Relaxed structures from a DFT study of these cases:
- MoCl5 adsorbed on bare Ta(110)
- the reaction MoCl5 → MoCl4* + Cl* on bare Ta(110)

They can include metastable forms and reference structures, such as a clean host or a free molecule. Learned potentials proposed many of the starting structures, and made any amorphous part.

A slab (Cl5MoTa64), relaxed in r2SCAN+rVV10 with the first 32 atoms held:
70
Lattice="11.4097 0 0 -3.8032 10.7572 0 0 0 25" pbc="T T F"
Ta 0.951 1.345 6
Ta 3.803 1.345 6
Ta 6.656 1.345 6
Ta 9.508 1.345 6
Ta 0 4.034 6
Ta 2.852 4.034 6
Ta 5.705 4.034 6
Ta 8.557 4.034 6
Ta -0.951 6.723 6
Ta 1.902 6.723 6
Ta 4.754 6.723 6
Ta 7.606 6.723 6
Ta -1.902 9.412 6
Ta 0.951 9.412 6
Ta 3.803 9.412 6
Ta 6.656 9.412 6
Ta 0 0 8.329
Ta 2.852 0 8.329
Ta 5.705 0 8.329
Ta 8.557 0 8.329
Ta -0.951 2.689 8.329
Ta 1.902 2.689 8.329
Ta 4.754 2.689 8.329
Ta 7.606 2.689 8.329
Ta -1.902 5.379 8.329
Ta 0.951 5.379 8.329
Ta 3.803 5.379 8.329
Ta 6.656 5.379 8.329
Ta -2.852 8.068 8.329
Ta 0 8.068 8.329
Ta 2.852 8.068 8.329
Ta 5.705 8.068 8.329
Ta 3.809 1.353 10.624
Ta 6.666 1.351 10.629
Ta 2.855 4.046 10.628
Ta 5.705 4.034 10.594
Ta 8.555 4.022 10.629
Ta 4.744 6.717 10.628
Ta 7.6 6.715 10.624
Ta 9.518 1.338 10.652
Ta 0.952 1.359 10.667
Ta 0 4.034 10.651
Ta -0.952 6.709 10.668
Ta 1.892 6.73 10.652
Ta -1.902 9.413 10.656
Ta 0.964 9.418 10.668
Ta 3.803 9.413 10.652
Ta 6.642 9.407 10.667
Ta 4.785 2.734 12.839
Ta 6.625 5.334 12.838
Ta 5.779 0.047 12.923
Ta 8.507 0.031 12.897
Ta 2.924 0.101 12.904
Ta 7.61 2.687 12.895
Ta 10.414 2.728 12.896
Ta 1.922 2.776 12.922
Ta 0.996 5.342 12.896
Ta 9.488 5.294 12.924
Ta 3.801 5.38 12.894
Ta 2.903 8.037 12.896
Ta 5.63 8.02 12.922
Ta 8.485 7.968 12.904
Ta -0.006 8.073 12.992
Ta -3.798 10.753 12.988
Mo -1.904 9.415 14.843
Cl 1.355 1.166 14.873
Cl -1.359 6.908 14.876
Cl 6.96 9.092 14.873
Cl 0.641 9.738 14.875
Cl -1.906 9.419 17.217

A slab (Cl5MoTa64), relaxed in r2SCAN+rVV10 with the first 32 atoms held:
70
Lattice="11.4097 0 0 -3.8032 10.7572 0 0 0 25" pbc="T T F"
Ta 0.951 1.345 6
Ta 3.803 1.345 6
Ta 6.656 1.345 6
Ta 9.508 1.345 6
Ta 0 4.034 6
Ta 2.852 4.034 6
Ta 5.705 4.034 6
Ta 8.557 4.034 6
Ta -0.951 6.723 6
Ta 1.902 6.723 6
Ta 4.754 6.723 6
Ta 7.606 6.723 6
Ta -1.902 9.412 6
Ta 0.951 9.412 6
Ta 3.803 9.412 6
Ta 6.656 9.412 6
Ta 0 0 8.329
Ta 2.852 0 8.329
Ta 5.705 0 8.329
Ta 8.557 0 8.329
Ta -0.951 2.689 8.329
Ta 1.902 2.689 8.329
Ta 4.754 2.689 8.329
Ta 7.606 2.689 8.329
Ta -1.902 5.379 8.329
Ta 0.951 5.379 8.329
Ta 3.803 5.379 8.329
Ta 6.656 5.379 8.329
Ta -2.852 8.068 8.329
Ta 0 8.068 8.329
Ta 2.852 8.068 8.329
Ta 5.705 8.068 8.329
Ta 0.963 1.336 10.647
Ta 3.804 1.324 10.621
Ta 6.661 1.318 10.628
Ta 2.861 4.018 10.642
Ta 8.571 4.024 10.624
Ta -0.924 6.727 10.627
Ta 1.907 6.718 10.637
Ta 4.753 6.724 10.65
Ta -1.882 9.419 10.62
Ta 0.959 9.407 10.601
Ta 3.81 9.41 10.637
Ta 6.674 9.409 10.643
Ta 9.515 1.336 10.695
Ta 0.01 4.031 10.694
Ta 5.701 4.03 10.662
Ta 7.609 6.728 10.662
Ta 7.541 2.603 12.846
Ta -1.841 5.469 12.845
Ta 2.044 2.583 12.899
Ta 4.715 2.625 12.918
Ta 3.764 5.404 12.856
Ta -2.804 8.127 12.918
Ta 0.075 8.068 12.874
Ta 2.854 8.067 12.886
Ta 5.668 8.097 12.857
Ta -3.655 10.658 12.899
Ta -0.889 10.713 12.895
Ta 1.926 10.687 12.874
Ta 0.989 5.385 12.969
Ta 6.599 5.419 12.975
Ta 4.76 10.719 12.969
Ta 10.363 2.757 13.098
Mo 8.658 3.965 14.729
Cl 10.178 0.733 14.807
Cl 0.798 3.606 14.807
Cl 5.993 3.72 14.832
Cl 7.998 6.557 14.831
Cl 9.292 3.514 16.907

A slab (Cl5MoTa64), relaxed in r2SCAN+rVV10 with the first 32 atoms held:
70
Lattice="11.4097 0 0 -3.8032 10.7572 0 0 0 25" pbc="T T F"
Ta 0.951 1.345 6
Ta 3.803 1.345 6
Ta 6.656 1.345 6
Ta 9.508 1.345 6
Ta 0 4.034 6
Ta 2.852 4.034 6
Ta 5.705 4.034 6
Ta 8.557 4.034 6
Ta -0.951 6.723 6
Ta 1.902 6.723 6
Ta 4.754 6.723 6
Ta 7.606 6.723 6
Ta -1.902 9.412 6
Ta 0.951 9.412 6
Ta 3.803 9.412 6
Ta 6.656 9.412 6
Ta 0 0 8.329
Ta 2.852 0 8.329
Ta 5.705 0 8.329
Ta 8.557 0 8.329
Ta -0.951 2.689 8.329
Ta 1.902 2.689 8.329
Ta 4.754 2.689 8.329
Ta 7.606 2.689 8.329
Ta -1.902 5.379 8.329
Ta 0.951 5.379 8.329
Ta 3.803 5.379 8.329
Ta 6.656 5.379 8.329
Ta -2.852 8.068 8.329
Ta 0 8.068 8.329
Ta 2.852 8.068 8.329
Ta 5.705 8.068 8.329
Ta 0.943 1.34 10.61
Ta 3.798 1.314 10.622
Ta 9.523 1.351 10.638
Ta 0.007 4.03 10.633
Ta 5.704 4.02 10.603
Ta -0.954 6.715 10.648
Ta 1.893 6.715 10.645
Ta 7.612 6.755 10.642
Ta -1.895 9.42 10.583
Ta 0.949 9.407 10.631
Ta 3.803 9.415 10.647
Ta 6.656 9.418 10.644
Ta 6.667 1.327 10.688
Ta 2.859 4.039 10.683
Ta 8.56 4.04 10.668
Ta 4.756 6.735 10.702
Ta 4.684 2.558 12.817
Ta 0.022 0.004 12.866
Ta -0.893 2.674 12.879
Ta 1.822 2.656 12.926
Ta -1.817 5.335 12.917
Ta 0.884 5.399 12.857
Ta 6.714 5.423 12.862
Ta -0.011 8.083 12.891
Ta 2.76 8.106 12.886
Ta -2.756 8.176 12.915
Ta -0.978 10.708 12.876
Ta 4.864 10.718 12.884
Ta 7.606 2.714 13.028
Ta 5.713 8.152 13.015
Ta 1.883 10.694 12.966
Ta 3.867 5.389 13.05
Mo 5.849 3.905 14.647
Cl 7.452 6.992 14.737
Cl 7.239 0.714 14.809
Cl 3.176 3.648 14.825
Cl 4.104 7.302 14.839
Cl 6.319 3.971 16.904

A slab (Cl5MoTa64), relaxed in r2SCAN+rVV10 with the first 32 atoms held:
70
Lattice="11.4097 0 0 -3.8032 10.7572 0 0 0 25" pbc="T T F"
Ta 0.951 1.345 6
Ta 3.803 1.345 6
Ta 6.656 1.345 6
Ta 9.508 1.345 6
Ta 0 4.034 6
Ta 2.852 4.034 6
Ta 5.705 4.034 6
Ta 8.557 4.034 6
Ta -0.951 6.723 6
Ta 1.902 6.723 6
Ta 4.754 6.723 6
Ta 7.606 6.723 6
Ta -1.902 9.412 6
Ta 0.951 9.412 6
Ta 3.803 9.412 6
Ta 6.656 9.412 6
Ta 0 0 8.329
Ta 2.852 0 8.329
Ta 5.705 0 8.329
Ta 8.557 0 8.329
Ta -0.951 2.689 8.329
Ta 1.902 2.689 8.329
Ta 4.754 2.689 8.329
Ta 7.606 2.689 8.329
Ta -1.902 5.379 8.329
Ta 0.951 5.379 8.329
Ta 3.803 5.379 8.329
Ta 6.656 5.379 8.329
Ta -2.852 8.068 8.329
Ta 0 8.068 8.329
Ta 2.852 8.068 8.329
Ta 5.705 8.068 8.329
Ta 9.507 1.337 10.645
Ta 0.94 1.352 10.645
Ta 3.788 1.365 10.647
Ta 0.007 4.038 10.644
Ta 2.856 4.037 10.641
Ta 5.719 4.014 10.643
Ta 8.572 4.023 10.627
Ta 1.868 6.681 10.608
Ta 7.631 6.717 10.644
Ta -1.926 9.42 10.648
Ta 6.654 9.408 10.642
Ta 3.831 9.459 10.608
Ta 6.648 1.328 10.664
Ta -0.938 6.736 10.663
Ta 4.767 6.715 10.688
Ta 0.934 9.424 10.679
Ta 2.873 8.052 12.739
Ta 11.336 0.026 12.896
Ta 2.72 0.094 12.868
Ta -0.932 2.677 12.875
Ta 1.853 2.75 12.896
Ta 4.715 2.707 12.855
Ta 7.624 2.665 12.858
Ta 6.796 5.279 12.874
Ta -1.874 5.37 12.858
Ta 8.526 8.099 12.856
Ta 5.666 0.038 13.038
Ta 3.829 5.317 12.966
Ta 1.005 5.386 12.998
Ta -0.051 8.092 13.036
Ta 5.771 8.065 12.966
Ta 4.764 10.704 12.999
Cl 5.43 6.246 14.729
Cl 0.182 9.955 14.885
Mo 2.17 8.543 14.978
Cl 0.48 6.677 15.159
Cl 3.371 10.755 15.162
Cl 3.425 7.644 16.725

A slab (Cl5MoTa64), relaxed in r2SCAN+rVV10 with the first 32 atoms held:
70
Lattice="11.4097 0 0 -3.8032 10.7572 0 0 0 25" pbc="T T F"
Ta 0.951 1.345 6
Ta 3.803 1.345 6
Ta 6.656 1.345 6
Ta 9.508 1.345 6
Ta 0 4.034 6
Ta 2.852 4.034 6
Ta 5.705 4.034 6
Ta 8.557 4.034 6
Ta -0.951 6.723 6
Ta 1.902 6.723 6
Ta 4.754 6.723 6
Ta 7.606 6.723 6
Ta -1.902 9.412 6
Ta 0.951 9.412 6
Ta 3.803 9.412 6
Ta 6.656 9.412 6
Ta 0 0 8.329
Ta 2.852 0 8.329
Ta 5.705 0 8.329
Ta 8.557 0 8.329
Ta -0.951 2.689 8.329
Ta 1.902 2.689 8.329
Ta 4.754 2.689 8.329
Ta 7.606 2.689 8.329
Ta -1.902 5.379 8.329
Ta 0.951 5.379 8.329
Ta 3.803 5.379 8.329
Ta 6.656 5.379 8.329
Ta -2.852 8.068 8.329
Ta 0 8.068 8.329
Ta 2.852 8.068 8.329
Ta 5.705 8.068 8.329
Ta 0.921 1.314 10.643
Ta 9.494 1.347 10.64
Ta 2.841 4.039 10.589
Ta 8.56 4.036 10.608
Ta 7.624 6.72 10.617
Ta 4.783 6.762 10.644
Ta -1.888 9.403 10.619
Ta 0.951 9.399 10.613
Ta 6.652 9.413 10.587
Ta 3.799 1.34 10.675
Ta 6.648 1.353 10.686
Ta 0 4.025 10.717
Ta 5.705 4.033 10.685
Ta -0.94 6.721 10.667
Ta 1.911 6.718 10.663
Ta 3.791 9.427 10.651
Ta 1.856 2.569 12.836
Ta -2.82 8.038 12.81
Ta 8.572 0.002 12.894
Ta 7.658 2.753 12.906
Ta 6.77 5.395 12.912
Ta 9.453 5.359 12.912
Ta 3.887 5.481 12.859
Ta 0.017 8.105 12.89
Ta 2.78 8.132 12.893
Ta 5.776 8.216 12.948
Ta -0.901 10.644 12.909
Ta 7.496 10.643 12.942
Ta 1.856 10.666 12.936
Ta 4.71 2.713 13.002
Ta 10.365 2.652 13.003
Ta 1.027 5.386 13.057
Mo 2.911 4.017 14.581
Cl 1.238 0.969 14.74
Cl 6.383 1.543 14.727
Cl 5.274 6.567 14.746
Cl -0.633 4.395 14.839
Cl 2.997 3.9 16.87

A slab (Cl5MoTa64), relaxed in r2SCAN+rVV10 with the first 32 atoms held:
70
Lattice="11.4097 0 0 -3.8032 10.7572 0 0 0 25" pbc="T T F"
Ta 0.951 1.345 6
Ta 3.803 1.345 6
Ta 6.656 1.345 6
Ta 9.508 1.345 6
Ta 0 4.034 6
Ta 2.852 4.034 6
Ta 5.705 4.034 6
Ta 8.557 4.034 6
Ta -0.951 6.723 6
Ta 1.902 6.723 6
Ta 4.754 6.723 6
Ta 7.606 6.723 6
Ta -1.902 9.412 6
Ta 0.951 9.412 6
Ta 3.803 9.412 6
Ta 6.656 9.412 6
Ta 0 0 8.329
Ta 2.852 0 8.329
Ta 5.705 0 8.329
Ta 8.557 0 8.329
Ta -0.951 2.689 8.329
Ta 1.902 2.689 8.329
Ta 4.754 2.689 8.329
Ta 7.606 2.689 8.329
Ta -1.902 5.379 8.329
Ta 0.951 5.379 8.329
Ta 3.803 5.379 8.329
Ta 6.656 5.379 8.329
Ta -2.852 8.068 8.329
Ta 0 8.068 8.329
Ta 2.852 8.068 8.329
Ta 5.705 8.068 8.329
Ta 3.798 1.334 10.584
Ta 6.659 1.347 10.639
Ta 9.517 1.33 10.639
Ta 0.961 1.356 10.616
Ta 0.004 4.028 10.645
Ta 2.848 4.04 10.649
Ta -0.938 6.718 10.646
Ta 1.888 6.724 10.63
Ta 7.615 6.727 10.592
Ta -1.874 9.429 10.619
Ta 0.953 9.408 10.644
Ta 5.691 4.022 10.651
Ta 8.554 4.024 10.711
Ta 4.743 6.714 10.699
Ta 3.797 9.415 10.653
Ta 6.65 9.405 10.678
Ta 8.525 0.024 12.824
Ta 0.997 5.356 12.84
Ta -2.753 8.165 12.821
Ta 2.909 0.031 12.874
Ta 5.708 0.015 12.884
Ta 0.048 0.075 12.927
Ta -0.877 2.609 12.906
Ta 4.674 2.573 12.912
Ta 1.907 2.67 12.875
Ta 6.644 5.357 12.865
Ta 0.009 8.036 12.917
Ta 2.749 8.097 12.914
Ta 7.601 2.597 13.001
Ta 3.739 5.359 13.018
Ta 5.71 8.006 13.049
Ta -1.896 5.437 13.052
Cl 5.574 4.027 14.73
Mo 7.859 6.695 14.698
Cl 9.172 3.488 14.816
Cl 7.107 9.236 14.826
Cl 4.048 7.152 14.851
Cl 8.07 6.226 16.947

A slab (Cl5MoTa64), relaxed in r2SCAN+rVV10 with the first 32 atoms held:
70
Lattice="11.4097 0 0 -3.8032 10.7572 0 0 0 25" pbc="T T F"
Ta 0.951 1.345 6
Ta 3.803 1.345 6
Ta 6.656 1.345 6
Ta 9.508 1.345 6
Ta 0 4.034 6
Ta 2.852 4.034 6
Ta 5.705 4.034 6
Ta 8.557 4.034 6
Ta -0.951 6.723 6
Ta 1.902 6.723 6
Ta 4.754 6.723 6
Ta 7.606 6.723 6
Ta -1.902 9.412 6
Ta 0.951 9.412 6
Ta 3.803 9.412 6
Ta 6.656 9.412 6
Ta 0 0 8.329
Ta 2.852 0 8.329
Ta 5.705 0 8.329
Ta 8.557 0 8.329
Ta -0.951 2.689 8.329
Ta 1.902 2.689 8.329
Ta 4.754 2.689 8.329
Ta 7.606 2.689 8.329
Ta -1.902 5.379 8.329
Ta 0.951 5.379 8.329
Ta 3.803 5.379 8.329
Ta 6.656 5.379 8.329
Ta -2.852 8.068 8.329
Ta 0 8.068 8.329
Ta 2.852 8.068 8.329
Ta 5.705 8.068 8.329
Ta 0.944 1.341 10.644
Ta 9.504 1.342 10.642
Ta 3.787 1.356 10.627
Ta 6.641 1.364 10.643
Ta 0.011 4.027 10.644
Ta 2.853 4.042 10.645
Ta 8.572 4.013 10.646
Ta -0.926 6.716 10.646
Ta 1.903 6.728 10.642
Ta 4.726 6.676 10.609
Ta 0.928 9.42 10.643
Ta 6.691 9.455 10.609
Ta 5.713 4.049 10.664
Ta 7.623 6.712 10.68
Ta -1.914 9.4 10.664
Ta 3.791 9.421 10.688
Ta 5.683 8.083 12.738
Ta 2.826 0.009 12.86
Ta 5.564 0.101 12.874
Ta -0.904 2.63 12.896
Ta 1.88 2.704 12.876
Ta 4.736 2.712 12.861
Ta 7.645 2.67 12.854
Ta -1.771 5.286 12.868
Ta 1.022 5.355 12.896
Ta 0.03 8.038 12.854
Ta 8.532 0.06 12.966
Ta 6.696 5.338 13.037
Ta 3.79 5.432 12.997
Ta -2.801 8.044 13.038
Ta 2.787 8.072 12.966
Ta 7.553 10.751 12.997
Cl 3.128 9.891 14.73
Cl 8.374 6.181 14.886
Mo 6.379 7.586 14.977
Cl 5.183 5.372 15.158
Cl 8.064 9.457 15.16
Cl 5.117 8.475 16.723

A slab (Cl5MoTa64), relaxed in r2SCAN+rVV10 with the first 32 atoms held:
70
Lattice="11.4097 0 0 -3.8032 10.7572 0 0 0 25" pbc="T T F"
Ta 0.951 1.345 6
Ta 3.803 1.345 6
Ta 6.656 1.345 6
Ta 9.508 1.345 6
Ta 0 4.034 6
Ta 2.852 4.034 6
Ta 5.705 4.034 6
Ta 8.557 4.034 6
Ta -0.951 6.723 6
Ta 1.902 6.723 6
Ta 4.754 6.723 6
Ta 7.606 6.723 6
Ta -1.902 9.412 6
Ta 0.951 9.412 6
Ta 3.803 9.412 6
Ta 6.656 9.412 6
Ta 0 0 8.329
Ta 2.852 0 8.329
Ta 5.705 0 8.329
Ta 8.557 0 8.329
Ta -0.951 2.689 8.329
Ta 1.902 2.689 8.329
Ta 4.754 2.689 8.329
Ta 7.606 2.689 8.329
Ta -1.902 5.379 8.329
Ta 0.951 5.379 8.329
Ta 3.803 5.379 8.329
Ta 6.656 5.379 8.329
Ta -2.852 8.068 8.329
Ta 0 8.068 8.329
Ta 2.852 8.068 8.329
Ta 5.705 8.068 8.329
Ta 3.803 1.345 10.594
Ta 6.653 1.333 10.628
Ta 0.953 1.357 10.629
Ta 2.842 4.028 10.628
Ta 5.699 4.025 10.624
Ta -1.895 9.422 10.624
Ta 0.961 9.419 10.629
Ta 9.508 1.345 10.652
Ta -0.01 4.041 10.652
Ta 8.556 4.019 10.666
Ta -0.937 6.729 10.666
Ta 1.902 6.723 10.651
Ta 4.741 6.718 10.667
Ta 7.607 6.723 10.656
Ta 3.813 9.406 10.652
Ta 6.657 9.427 10.667
Ta 2.884 0.045 12.838
Ta 4.723 2.645 12.839
Ta 8.511 0.038 12.897
Ta 0.02 0.086 12.923
Ta 7.585 2.604 12.923
Ta -0.906 2.652 12.897
Ta 1.897 2.692 12.894
Ta 1.002 5.348 12.897
Ta 3.73 5.331 12.922
Ta 6.585 5.277 12.903
Ta 0.075 8.116 12.923
Ta 2.802 8.098 12.897
Ta -2.78 8.169 12.904
Ta 1.905 10.755 12.895
Ta 9.502 5.385 12.989
Ta 5.712 8.063 12.99
Mo 7.609 6.722 14.841
Cl 8.153 4.214 14.873
Cl 5.062 6.4 14.873
Cl -1.255 7.045 14.874
Cl 7.064 9.23 14.874
Cl 7.608 6.714 17.215

A slab (Cl5MoTa64), relaxed in r2SCAN+rVV10 with the first 32 atoms held:
70
Lattice="11.4097 0 0 -3.8032 10.7572 0 0 0 25" pbc="T T F"
Ta 0.951 1.345 6
Ta 3.803 1.345 6
Ta 6.656 1.345 6
Ta 9.508 1.345 6
Ta 0 4.034 6
Ta 2.852 4.034 6
Ta 5.705 4.034 6
Ta 8.557 4.034 6
Ta -0.951 6.723 6
Ta 1.902 6.723 6
Ta 4.754 6.723 6
Ta 7.606 6.723 6
Ta -1.902 9.412 6
Ta 0.951 9.412 6
Ta 3.803 9.412 6
Ta 6.656 9.412 6
Ta 0 0 8.329
Ta 2.852 0 8.329
Ta 5.705 0 8.329
Ta 8.557 0 8.329
Ta -0.951 2.689 8.329
Ta 1.902 2.689 8.329
Ta 4.754 2.689 8.329
Ta 7.606 2.689 8.329
Ta -1.902 5.379 8.329
Ta 0.951 5.379 8.329
Ta 3.803 5.379 8.329
Ta 6.656 5.379 8.329
Ta -2.852 8.068 8.329
Ta 0 8.068 8.329
Ta 2.852 8.068 8.329
Ta 5.705 8.068 8.329
Ta 0.919 1.322 10.577
Ta 6.668 1.328 10.634
Ta 9.513 1.341 10.621
Ta 2.848 4.038 10.607
Ta 8.561 4.038 10.638
Ta -0.968 6.741 10.645
Ta 7.611 6.725 10.638
Ta 4.779 6.755 10.6
Ta 0.942 9.417 10.627
Ta 6.656 9.405 10.632
Ta 3.81 1.346 10.654
Ta -0.002 4.048 10.704
Ta 5.711 4.019 10.697
Ta 1.889 6.714 10.685
Ta -1.901 9.42 10.652
Ta 3.802 9.412 10.686
Ta 3.916 5.494 12.743
Ta 1.824 2.543 12.761
Ta 1.922 10.731 12.81
Ta 7.689 2.6 12.872
Ta 9.402 5.481 12.865
Ta 5.728 8.061 12.947
Ta 8.505 8.088 12.908
Ta -0.107 8.178 12.903
Ta -3.799 10.745 12.864
Ta -0.906 10.754 12.928
Ta 8.649 0.042 12.962
Ta 4.729 2.648 13.043
Ta 10.388 2.651 12.978
Ta 6.725 5.412 12.984
Ta 1.01 5.347 13.11
Ta 2.802 8.052 13.05
Mo 2.878 3.988 14.5
Cl 6.422 3.659 14.798
Cl -0.781 4.413 14.802
Cl 4.236 9.179 14.816
Cl 1.18 7.245 14.874
Cl 2.863 4.075 16.791
